Relaxed surfaces of MgMnTa4O12 (Cmmm)

Miller indices refer to the conventional cell with roughly a = 6.7 Å, b = 6.7 Å, c = 9.3 Å. A slab's termination, or an adsorbate's site, needn't be the most stable one. Unless it was free, the lattice is the bulk crystal's, which may come from another functional.

A (010) slab (8 Mg, 8 Mn, 96 O and 32 Ta atoms), relaxed in r2SCAN:
144
Lattice="11.4323 0 0 -3.5218 10.8763 0 0 0 27.6754" pbc="T T F"
O 7.693 2.718 7.349
O 0.216 8.156 7.349
O 10.121 0.953 7.383
O 5.266 4.484 7.383
O 2.644 6.391 7.383
O -2.211 9.922 7.383
Ta 8.967 1.792 8.468
Ta 6.419 3.645 8.468
Mg 3.954 5.437 8.508
Ta 1.49 7.23 8.467
Ta -1.058 9.083 8.467
Mg -3.523 10.875 8.508
O 7.865 0.052 8.641
O 5.103 2.06 8.641
O 10.282 3.376 8.643
O 7.522 5.384 8.643
O 0.388 5.49 8.642
O -2.374 7.498 8.642
O 2.805 8.814 8.643
O 0.045 10.822 8.643
O 1.255 1.725 8.706
O 2.699 3.711 8.705
O 5.21 7.163 8.706
O 6.654 9.149 8.705
Mn 5.716 0 8.975
Ta 3.227 1.809 9.048
Ta 0.727 3.627 9.048
Mn -1.761 5.438 8.975
Ta 7.182 7.247 9.048
Ta 4.682 9.066 9.048
O 7.692 2.717 9.884
O 0.215 8.155 9.884
O 10.098 0.969 10.08
O 5.288 4.467 10.08
O 2.621 6.407 10.08
O -2.189 9.905 10.08
O 3.253 1.791 10.883
O 0.702 3.647 10.883
O 7.208 7.23 10.883
O 4.657 9.085 10.883
O 5.716 0 11.023
O -1.761 5.438 11.023
Mn 7.693 2.719 11.866
Mn 0.216 8.157 11.866
Ta 10.187 0.905 11.96
Ta 5.2 4.533 11.96
Ta 2.71 6.343 11.96
Ta -2.277 9.971 11.96
O 8.228 0.594 12.133
O 0.746 1.025 12.099
O 5.508 2.573 12.133
O 9.879 2.865 12.132
O 3.209 4.413 12.101
O 7.159 4.843 12.132
O 0.751 6.033 12.133
O 4.701 6.463 12.099
O -1.969 8.011 12.133
O 2.402 8.303 12.132
O 7.164 9.851 12.101
O -0.318 10.281 12.132
Ta 4.469 0.906 12.353
Mg 1.977 2.719 12.357
Ta -0.515 4.531 12.353
Ta 8.425 6.344 12.353
Mg 5.933 8.157 12.357
Ta 3.44 9.969 12.353
O 5.716 -0.001 13.563
O 3.296 1.759 13.596
O 0.658 3.678 13.596
O -1.761 5.437 13.563
O 7.252 7.197 13.596
O 4.613 9.116 13.596
O 10.114 0.96 14.08
O 7.695 2.72 14.112
O 5.275 4.48 14.08
O 2.637 6.399 14.08
O 0.217 8.158 14.112
O -2.202 9.918 14.08
Mg 0 0 15.319
Ta 8.941 1.813 15.323
Ta 6.448 3.626 15.323
Mg 3.956 5.439 15.319
Ta 1.463 7.251 15.323
Ta -1.029 9.064 15.323
O 7.902 0.147 15.542
O 5.182 2.125 15.542
O 10.206 3.314 15.544
O 7.486 5.293 15.544
O 0.425 5.585 15.542
O -2.295 7.563 15.542
O 2.729 8.753 15.544
O 0.009 10.731 15.544
O 1.232 1.694 15.576
O 2.724 3.745 15.574
O 5.187 7.132 15.576
O 6.679 9.183 15.574
Ta 3.223 1.814 15.715
Ta 0.733 3.625 15.715
Ta 7.178 7.253 15.715
Ta 4.689 9.063 15.715
Mn 5.717 0.001 15.809
Mn -1.761 5.439 15.809
O 7.694 2.719 16.653
O 0.217 8.157 16.652
O 10.157 0.928 16.792
O 5.231 4.511 16.792
O 2.68 6.366 16.792
O -2.246 9.949 16.792
O 3.313 1.75 17.596
O 0.645 3.691 17.596
O 7.268 7.189 17.596
O 4.6 9.129 17.596
O 5.718 0.002 17.791
O -1.759 5.44 17.791
Ta 10.183 0.91 18.627
Ta 5.206 4.53 18.627
Ta 2.706 6.349 18.627
Ta -2.271 9.968 18.627
Mn 7.694 2.719 18.7
Mn 0.217 8.157 18.7
O 8.307 0.659 19.034
O 0.723 0.994 18.97
O 5.545 2.668 19.034
O 9.844 2.773 19.032
O 3.234 4.447 18.971
O 7.083 4.781 19.032
O 0.83 6.097 19.034
O 4.678 6.432 18.97
O -1.932 8.106 19.034
O 2.367 8.211 19.032
O 7.189 9.885 18.971
O -0.394 10.219 19.032
Ta 4.443 0.928 19.208
Mg 1.979 2.72 19.167
Ta -0.486 4.513 19.208
Ta 8.398 6.366 19.208
Mg 5.934 8.159 19.167
Ta 3.469 9.951 19.208
O 5.717 0.001 20.326
O 3.289 1.766 20.293
O 0.667 3.674 20.293
O -1.76 5.439 20.326
O 7.245 7.204 20.293
O 4.622 9.112 20.293

A (100) slab (8 Mg, 8 Mn, 96 O and 32 Ta atoms), relaxed in r2SCAN:
144
Lattice="11.4188 0 0 -3.5529 10.8521 0 0 0 27.7498" pbc="T T F"
O 0.001 0.001 7.391
O 9.044 1.72 7.356
O 6.306 3.704 7.356
O 3.934 5.427 7.391
O 1.558 7.146 7.356
O -1.18 9.13 7.356
Mn 7.676 2.713 8.391
Mn 0.19 8.139 8.391
Ta 10.163 0.91 8.526
Ta 5.189 4.516 8.526
Ta 2.677 6.336 8.526
Ta -2.297 9.942 8.526
O 2.555 0.695 8.674
O 6.426 0.989 8.703
O -0.134 2.644 8.674
O 4.066 2.782 8.675
O 8.926 4.438 8.703
O 1.379 4.73 8.675
O 6.488 6.121 8.674
O -1.06 6.415 8.703
O 3.799 8.07 8.674
O 7.999 8.208 8.675
O 1.44 9.864 8.703
O 5.312 10.156 8.675
Ta 4.445 0.917 9.049
Mg 1.966 2.713 9.016
Ta -0.511 4.509 9.049
Ta 8.378 6.343 9.049
Mg 5.899 8.139 9.016
Ta 3.422 9.935 9.049
O 0 -0.001 9.943
O 3.933 5.425 9.943
O 9.043 1.723 10.117
O 6.31 3.704 10.117
O 1.557 7.149 10.117
O -1.176 9.13 10.117
O 4.404 0.946 10.881
O -0.471 4.479 10.881
O 8.337 6.372 10.881
O 3.462 9.905 10.881
O 1.966 2.712 11.021
O 5.899 8.138 11.021
Mg 0 0 11.929
Mg 3.933 5.426 11.929
Ta 8.939 1.798 11.984
Ta 6.413 3.629 11.984
Ta 1.453 7.224 11.984
Ta -1.073 9.055 11.984
O 6.939 1.697 12.14
O 8.413 3.73 12.141
O -0.546 7.123 12.14
O 0.927 9.156 12.141
O 2.135 0.158 12.152
O -0.514 2.078 12.152
O 4.448 3.347 12.152
O 1.797 5.268 12.152
O 6.068 5.584 12.152
O 3.419 7.504 12.152
O 8.381 8.773 12.152
O 5.73 10.694 12.152
Ta 3.201 1.819 12.351
Ta 0.732 3.608 12.351
Ta 7.134 7.245 12.351
Ta 4.665 9.034 12.351
Mn 5.709 0 12.457
Mn -1.776 5.426 12.457
O 4.339 0.994 13.648
O 1.967 2.714 13.58
O -0.406 4.433 13.648
O 8.272 6.42 13.648
O 5.9 8.14 13.58
O 3.527 9.859 13.648
O 9.047 1.72 14.101
O 6.305 3.706 14.101
O 1.561 7.146 14.101
O -1.181 9.133 14.101
O 0 -0.001 14.17
O 3.933 5.425 14.17
Mn 7.676 2.713 15.293
Mn 0.19 8.139 15.293
Ta 10.184 0.894 15.399
Ta 5.167 4.531 15.399
Ta 2.699 6.32 15.399
Ta -2.319 9.957 15.399
O 2.481 0.635 15.598
O 6.446 1.016 15.609
O -0.169 2.555 15.598
O 4.102 2.871 15.598
O 8.906 4.409 15.609
O 1.452 4.792 15.598
O 6.414 6.061 15.598
O -1.04 6.442 15.609
O 3.764 7.981 15.598
O 8.035 8.297 15.598
O 1.42 9.835 15.609
O 5.385 10.218 15.598
Ta 4.446 0.915 15.766
Mg 1.966 2.713 15.821
Ta -0.514 4.51 15.766
Ta 8.379 6.341 15.766
Mg 5.899 8.139 15.821
Ta 3.419 9.936 15.766
O 0 0.001 16.729
O 3.933 5.427 16.729
O 8.982 1.767 16.869
O 6.371 3.66 16.869
O 1.496 7.193 16.869
O -1.115 9.086 16.869
O 4.343 0.99 17.632
O -0.41 4.435 17.632
O 8.276 6.416 17.632
O 3.523 9.861 17.632
O 1.967 2.714 17.807
O 5.9 8.14 17.807
Mg 0 0 18.734
Ta 8.941 1.796 18.701
Ta 6.411 3.63 18.701
Mg 3.933 5.426 18.734
Ta 1.455 7.222 18.701
Ta -1.075 9.056 18.701
O 6.959 1.724 19.046
O 8.392 3.701 19.047
O -0.527 7.15 19.046
O 0.906 9.127 19.047
O 2.101 0.069 19.076
O -0.588 2.018 19.076
O 4.521 3.409 19.075
O 1.833 5.357 19.075
O 6.034 5.495 19.076
O 3.345 7.444 19.076
O 8.453 8.835 19.075
O 5.766 10.783 19.075
Ta 3.222 1.803 19.223
Ta 0.711 3.623 19.223
Ta 7.155 7.229 19.223
Ta 4.644 9.049 19.223
Mn 5.709 0 19.359
Mn -1.777 5.426 19.359
O 4.341 0.993 20.393
O 1.966 2.712 20.359
O -0.407 4.435 20.393
O 8.274 6.419 20.393
O 5.899 8.138 20.359
O 3.526 9.861 20.393

A (110) slab (6 Mg, 6 Mn, 72 O and 24 Ta atoms), relaxed in r2SCAN with the first 48 atoms held:
108
Lattice="9.4937 0 0 -4.7468 9.2455 0 0 0 28.7066" pbc="T T F"
O 3.28 0 11.684
O 8.027 0 11.684
O -1.387 2.953 11.763
O 3.36 2.953 11.763
O -1.387 6.293 11.763
O 3.36 6.293 11.763
O 0.977 1.623 12.197
O 5.724 1.623 12.197
O -3.77 7.622 12.197
O 0.977 7.622 12.197
O 0.901 4.623 12.273
O 5.648 4.623 12.273
Mg 0.016 0 13.161
Mg 4.763 0 13.161
Ta 0.016 3.06 13.161
Ta 4.763 3.06 13.161
Ta 0.016 6.185 13.161
Ta 4.763 6.185 13.161
O -0.869 4.623 14.049
O 3.878 4.623 14.049
O 3.802 1.623 14.126
O 8.549 1.623 14.126
O -0.945 7.622 14.126
O 3.802 7.622 14.126
O 1.499 0 14.639
O 6.246 0 14.639
O 1.419 2.953 14.559
O 6.166 2.953 14.559
O 1.419 6.293 14.559
O 6.166 6.293 14.559
Ta 2.398 1.537 15.534
Ta 7.145 1.537 15.534
Mn -2.349 4.623 15.534
Mn 2.398 4.623 15.534
Ta -2.349 7.708 15.534
Ta 2.398 7.708 15.534
O 3.296 0 16.43
O 8.043 0 16.43
O -1.371 2.953 16.51
O 3.376 2.953 16.51
O -1.371 6.293 16.51
O 3.376 6.293 16.51
O 0.993 1.623 16.943
O 5.74 1.623 16.943
O -3.754 7.622 16.943
O 0.993 7.622 16.943
O 0.918 4.623 17.02
O 5.664 4.623 17.02
O 0.475 1.684 7.353
O 5.221 1.684 7.353
O 0.475 7.562 7.353
O 5.221 7.562 7.353
O 0.821 4.623 7.515
O 5.568 4.623 7.515
Mg 0.029 0 8.35
Mg 4.776 0 8.35
Ta 0.117 3.075 8.444
Ta 4.864 3.075 8.444
Ta 0.117 6.171 8.444
Ta 4.864 6.171 8.444
O -1.13 4.623 9.059
O 3.617 4.623 9.059
O 3.637 1.671 9.336
O 8.384 1.671 9.336
O -1.11 7.574 9.336
O 3.637 7.574 9.336
O 1.435 0 9.904
O 6.182 0 9.904
O 1.344 2.97 9.852
O 6.09 2.97 9.852
O 1.344 6.276 9.852
O 6.09 6.276 9.852
Ta 2.398 1.519 10.789
Ta 7.145 1.519 10.789
Mn -2.288 4.623 10.778
Mn 2.458 4.623 10.778
Ta -2.349 7.726 10.789
Ta 2.398 7.726 10.789
Mg 0.071 0 17.909
Mg 4.817 0 17.909
Ta 0.051 3.089 17.907
Ta 4.798 3.089 17.907
Ta 0.051 6.157 17.907
Ta 4.798 6.157 17.907
O 3.762 1.601 18.822
O 8.509 1.601 18.822
O -0.906 4.623 18.785
O 3.841 4.623 18.785
O -0.985 7.645 18.822
O 3.762 7.645 18.822
O 1.269 2.908 19.365
O 6.016 2.908 19.365
O 1.269 6.338 19.365
O 6.016 6.338 19.365
O 1.281 0 19.566
O 6.028 0 19.566
Ta 2.511 1.527 20.21
Ta 7.258 1.527 20.21
Ta -2.236 7.719 20.21
Ta 2.511 7.719 20.21
Mn -2.272 4.623 20.47
Mn 2.475 4.623 20.469
O 3.181 0 21.182
O 7.928 0 21.182
O 2.883 2.878 21.368
O 7.629 2.878 21.368
O -1.864 6.367 21.368
O 2.883 6.367 21.368

A (201) slab (8 Mg, 8 Mn, 96 O and 32 Ta atoms), relaxed in r2SCAN:
144
Lattice="10.3929 0 0 4.3214 12.6873 0 0 0 28.9943" pbc="T T F"
O 11.57 10.226 7.471
O 9.243 8.583 7.847
O 6.452 0.292 7.868
Mn 9.75 10.856 7.972
O 3.837 9.248 8.42
O 9.095 2.138 8.504
O 1.416 3.142 8.542
O 10.187 5.483 8.472
O 8.039 11.505 8.749
Ta 7.803 0.746 8.909
Ta 10.001 7.363 8.875
Ta 12.533 9.894 8.98
O 11.801 7.89 9.083
O 13.21 11.887 9.095
Ta 10.05 3.673 9.228
O 4.17 2.16 9.479
O 6.489 8.314 9.524
Ta 2.547 2.648 10.033
Ta 4.882 8.952 10.038
O 10.756 10.492 9.969
O 1.894 0.737 10.094
O 8.423 4.246 10.117
Mg 2.362 6.475 10.112
O 5.558 10.823 10.122
Mg 4.462 12.419 10.124
O 4.234 7.006 10.248
O 3.223 4.63 10.253
Ta 7.314 11.735 10.37
O 7.164 1.111 10.613
O 9.332 7.432 10.622
O 13.36 9.583 10.816
O 10.907 3.368 10.865
Ta 4.824 5.373 11.134
O 8.143 10.099 11.218
O 8.954 12.462 11.247
Mn 5.179 1.766 11.273
O 5.864 3.733 11.304
Mn 7.377 8.123 11.334
O 6.644 6.104 11.381
Ta 9.943 10.781 11.68
O 9.707 0.285 11.765
O 11.849 6.549 11.837
Ta 7.683 4.466 11.88
O 3.188 2.467 12.002
O 5.448 8.753 12.029
O 10.712 9.059 12.324
O 11.604 11.661 12.323
O 8.475 2.741 12.404
O 9.363 5.349 12.413
Ta 10.055 7.207 12.533
O 6.29 12.051 12.496
Ta 7.919 0.837 12.592
Mg 12.666 9.845 12.684
O 4.145 5.625 12.81
Mg 10.39 3.538 12.87
O 6.193 1.412 13.206
O 8.38 7.797 13.221
O 4.053 10.668 13.444
Ta 4.733 12.563 13.404
O 0.986 1.794 13.481
O 1.869 4.364 13.508
O 3.176 8.063 13.463
Ta 2.354 6.274 13.648
O 9.334 10.976 13.653
O 7.074 4.656 13.797
Ta 4.929 8.954 13.845
Ta 2.741 2.597 13.869
O 8.895 0.492 14.163
O 11.003 6.898 14.228
Mn 7.412 11.634 14.207
O 3.706 0.956 14.457
O 4.505 3.327 14.534
O 5.857 7.295 14.527
O 6.675 9.675 14.464
O 9.709 3.79 14.828
Mn 5.121 5.336 14.784
O 11.922 10.072 14.763
Ta 5.47 1.686 15.121
Ta 7.604 8.016 15.146
O 5.458 12.314 15.194
O 3.198 5.994 15.338
Ta 10.179 10.696 15.342
O 7.225 2.489 15.511
O 8.48 6.301 15.547
O 9.356 8.907 15.528
O 10.663 12.606 15.483
Ta 7.8 4.407 15.587
O 2.018 2.87 15.785
O 4.153 9.173 15.77
Mg 8.214 0.744 16.121
O 8.387 11.345 16.181
Mg 10.259 7.125 16.306
Ta 10.685 3.445 16.399
O 6.243 4.918 16.495
Ta 12.871 9.762 16.457
O 10.129 1.541 16.587
O 13.563 11.62 16.577
O 11.321 5.309 16.668
O 12.213 7.911 16.667
O 5.023 1.815 16.989
O 7.084 8.217 16.962
Ta 4.849 12.504 17.111
O 8.897 3.997 17.226
O 11.077 10.42 17.154
Ta 2.59 6.189 17.31
O 5.888 10.865 17.61
O 2.347 0.55 17.688
Mn 3.032 2.516 17.717
O 3.579 4.508 17.743
Mn 5.156 8.847 17.656
O 4.39 6.871 17.773
Ta 7.708 11.596 17.857
O 7.697 0.914 18.126
O 9.565 7.386 18.174
O 11.441 3.172 18.378
O 13.593 9.538 18.369
Ta 5.218 5.234 18.621
O 8.298 9.964 18.743
O 9.309 12.34 18.738
O 10.181 0.037 18.874
O 6.317 3.545 18.897
Mg 8.07 4.55 18.867
O 6.974 6.147 18.869
Mg 10.17 10.495 18.878
Ta 5.664 1.634 18.958
O 12.169 6.477 19.022
Ta 7.65 8.018 18.952
O 4.041 2.122 19.512
O 6.043 8.656 19.466
Ta 8.554 0.609 19.762
O 9.716 5.083 19.896
O 11.124 9.08 19.907
Ta 10.392 7.076 20.01
Ta 10.801 3.537 20.081
Ta 12.925 9.606 20.115
O 4.493 5.465 20.241
O 6.795 1.14 20.448
O 9.508 2.145 20.486
O 12.739 11.487 20.52
O 8.696 7.721 20.57
Mn 2.782 6.114 21.019
O 1.758 3.989 21.124
O 3.289 8.386 21.143
O 11.355 6.744 21.519
